Relaxed point defects in Cu13Ge2 (P-1)

Each is one defect in a periodic cell, named by the atoms that it adds and removes. Nearby atoms may have rearranged, and its site needn't be the most stable one. Unless it was free, the lattice is the bulk crystal's, which may come from another functional.

One interstitial Ne atom (Cu65Ge10Ne), relaxed in r2SCAN with the lattice free:
76
Lattice="5.0885 -4.1076 6.4698 8.1424 -2.3387 -6.5294 0.9438 8.5993 6.5634" pbc="T T T"
Ge 8.061 -2.398 -4.014
Cu 6.794 -0.14 -3.929
Cu 10.286 -2.255 -2.651
Cu 7.494 1.972 -2.561
Ge 8.998 -0.07 -2.522
Ge 4.553 0.002 -2.55
Cu 8.058 -2.238 -1.379
Cu 9.574 -4.299 -1.293
Cu 6.698 -0.086 -1.286
Cu 2.295 0.084 -1.195
Cu 5.258 2.088 -1.243
Cu 9.588 1.957 -0.734
Cu 11.771 -4.332 -0.104
Cu 10.288 -2.235 -0.103
Cu 5.923 -2.142 -0.005
Cu 8.861 -0.176 0.002
Cu 4.475 -0.005 0
Cu 7.358 2.046 0.063
Cu 12.401 -2.231 1.064
Cu 8.116 -2.18 1.205
Cu 11.106 -0.051 1.218
Cu 8.306 4.089 1.201
Cu 9.651 -4.278 1.272
Cu 2.23 -0.035 1.268
Cu 6.651 -0.027 1.257
Cu 5.216 2.122 1.323
Cu 9.779 2.069 1.567
Cu 7.468 -4.11 2.544
Cu 10.359 -2.154 2.534
Cu 5.923 -2.079 2.547
Ge 4.381 -0.056 2.514
Ge 8.855 -0.12 2.513
Cu 6.162 4.197 2.452
Cu 3.028 2.146 2.615
Cu 7.521 2.102 2.618
Cu 10.532 4.201 2.601
Cu 6.677 0.022 3.828
Cu 11.111 -0.018 3.848
Ne 2.318 4.744 3.825
Cu 3.587 -1.984 3.879
Cu 8.131 -2.032 3.926
Cu 8.269 4.257 3.927
Cu 6.764 6.334 3.91
Ge 5.403 2.147 3.975
Ge 9.793 2.231 4.033
Cu 4.415 4.254 4.083
Cu 4.389 0.093 5.121
Cu 5.891 -1.966 5.167
Cu 13.355 -0.035 5.151
Cu 8.925 0.068 5.176
Cu 11.951 2.131 5.233
Cu 7.56 2.215 5.26
Cu 3.036 2.254 5.256
Cu 4.607 6.47 5.261
Cu 6.259 4.364 5.482
Cu 6.665 0.116 6.292
Cu 11.141 0.054 6.432
Cu 8.086 -1.951 6.519
Cu 5.248 2.241 6.499
Cu 9.737 2.185 6.547
Cu 2.423 6.451 6.548
Cu 0.941 8.5 6.49
Cu 8.375 4.335 6.591
Cu 3.86 4.375 6.582
Cu 5.817 -2.186 7.606
Cu 8.858 0.089 7.728
Cu 11.959 2.191 7.745
Cu 7.437 2.218 7.778
Cu 4.618 6.436 7.79
Cu 6.126 4.363 7.942
Cu 6.369 -0.158 8.584
Ge 5.158 2.136 9.019
Ge 9.63 2.168 9.038
Cu 3.883 4.401 9.154
Cu 7.424 2.817 10.482
Ge 5.997 4.668 10.494
